Relaxed surfaces of ZrTe (P-6m2)

Miller indices refer to the conventional cell with roughly a = 3.8 Å, c = 3.9 Å. A slab's termination, or an adsorbate's site, needn't be the most stable one. Unless it was free, the lattice is the bulk crystal's, which may come from another functional.

A (10-10) slab (3 Te and 3 Zr atoms), relaxed in r2SCAN with the first 3 atoms held:
6
Lattice="3.8058 0 0 0 3.8687 0 0 0 22.6906" pbc="T T F"
Zr 0 0 6.493
Te 1.903 1.934 7.332
Zr 1.903 0 9.546
Te 0 1.934 10.659
Zr 0 0 12.819
Te 1.903 1.934 14.06

A (10-10) slab with H added as an adsorbate (1 H, 12 Te and 12 Zr atoms), relaxed in r2SCAN with the first 12 atoms held:
25
Lattice="0 7.7373 0 -7.6117 -3.8687 0 0 0 22.6906" pbc="T T F"
Te -5.709 -1.934 6.144
Te -5.709 1.934 6.144
Te -1.903 1.934 6.144
Te -1.903 5.803 6.144
Zr -3.806 0 7.385
Zr 0 0 7.385
Zr -3.806 3.869 7.385
Zr 0 3.869 7.385
Te -3.806 -1.934 9.546
Te -3.806 1.934 9.546
Te 0 1.934 9.546
Te 0 5.803 9.546
Zr -5.708 0.021 10.66
Zr -1.903 0.021 10.66
Zr -5.708 3.848 10.66
Zr -1.903 3.848 10.66
Te -5.744 -1.934 12.728
Te -1.868 5.803 12.728
Te -5.58 1.934 13.049
Te -2.031 1.934 13.049
Zr 0 0 13.576
Zr 0 3.868 13.576
Zr -3.806 -0.289 13.926
Zr -3.806 4.158 13.926
H -3.806 -1.934 15.14

A (10-10) slab (12 Te and 12 Zr atoms), relaxed in r2SCAN with the first 12 atoms held:
24
Lattice="0 7.7373 0 -7.6117 -3.8687 0 0 0 22.6906" pbc="T T F"
Te -5.709 -1.934 6.144
Te -5.709 1.934 6.144
Te -1.903 1.934 6.144
Te -1.903 5.803 6.144
Zr -3.806 0 7.385
Zr 0 0 7.385
Zr -3.806 3.869 7.385
Zr 0 3.869 7.385
Te -3.806 -1.934 9.546
Te -3.806 1.934 9.546
Te 0 1.934 9.546
Te 0 5.803 9.546
Zr -5.709 0.012 10.658
Zr -1.903 0.012 10.658
Zr -5.709 3.857 10.658
Zr -1.903 3.857 10.658
Te -5.702 -1.934 12.762
Te -1.909 5.803 12.762
Te -5.579 1.934 13.012
Te -2.033 1.934 13.012
Zr 0 0 13.537
Zr 0 3.868 13.537
Zr -3.806 -0.222 13.919
Zr -3.806 4.091 13.919

A (10-10) slab with N added as an adsorbate (1 N, 12 Te and 12 Zr atoms), relaxed in r2SCAN with the first 12 atoms held:
25
Lattice="0 7.7373 0 -7.6117 -3.8687 0 0 0 22.6906" pbc="T T F"
Te -5.709 -1.934 6.144
Te -5.709 1.934 6.144
Te -1.903 1.934 6.144
Te -1.903 5.803 6.144
Zr -3.806 0 7.385
Zr 0 0 7.385
Zr -3.806 3.869 7.385
Zr 0 3.869 7.385
Te -3.806 -1.934 9.546
Te -3.806 1.934 9.546
Te 0 1.934 9.546
Te 0 5.803 9.546
Zr -5.709 3.869 10.54
Zr -5.709 0 10.561
Zr -1.933 0 10.775
Zr -1.873 3.868 10.776
Te -5.709 -1.94 12.646
Te -5.709 1.94 12.646
Te -1.903 1.934 13.155
Te -1.903 5.803 13.155
Zr -7.45 0 13.641
Zr -3.967 0 13.641
Zr -7.309 3.869 14.013
Zr -4.112 3.869 14.017
N -5.711 3.869 15.151

A (10-10) slab (12 Te and 12 Zr atoms), relaxed in r2SCAN with the first 12 atoms held:
24
Lattice="0 7.7373 0 -7.6117 -3.8687 0 0 0 22.6906" pbc="T T F"
Te -5.709 -1.934 6.144
Te -5.709 1.934 6.144
Te -1.903 1.934 6.144
Te -1.903 5.803 6.144
Zr -3.806 0 7.385
Zr 0 0 7.385
Zr -3.806 3.869 7.385
Zr 0 3.869 7.385
Te -3.806 -1.934 9.546
Te -3.806 1.934 9.546
Te 0 1.934 9.546
Te 0 5.803 9.546
Zr -5.709 0 10.53
Zr -5.709 3.869 10.53
Zr -1.903 0 10.801
Zr -1.903 3.868 10.801
Te -5.709 -1.935 12.64
Te -5.709 1.935 12.64
Te -1.903 1.934 13.147
Te -1.904 5.803 13.147
Zr -7.331 0 13.834
Zr -4.088 0 13.836
Zr -7.331 3.869 13.835
Zr -4.088 3.869 13.837

A (10-10) slab with H added as an adsorbate (1 H, 12 Te and 12 Zr atoms), relaxed in r2SCAN with the first 12 atoms held:
25
Lattice="0 7.7373 0 -7.6117 -3.8687 0 0 0 22.6906" pbc="T T F"
Te -5.709 -1.934 6.144
Te -5.709 1.934 6.144
Te -1.903 1.934 6.144
Te -1.903 5.803 6.144
Zr -3.806 0 7.385
Zr 0 0 7.385
Zr -3.806 3.869 7.385
Zr 0 3.869 7.385
Te -3.806 -1.934 9.546
Te -3.806 1.934 9.546
Te 0 1.934 9.546
Te 0 5.803 9.546
Zr -5.709 3.869 10.521
Zr -5.709 -0.001 10.552
Zr -1.922 0 10.793
Zr -1.884 3.868 10.793
Te -5.711 -1.954 12.648
Te -5.707 1.954 12.645
Te -1.905 5.802 13.15
Te -1.903 1.935 13.151
Zr -7.359 0.005 13.776
Zr -4.058 -0.001 13.776
Zr -7.314 3.865 13.911
Zr -4.106 3.868 13.913
H -5.713 3.869 15.138
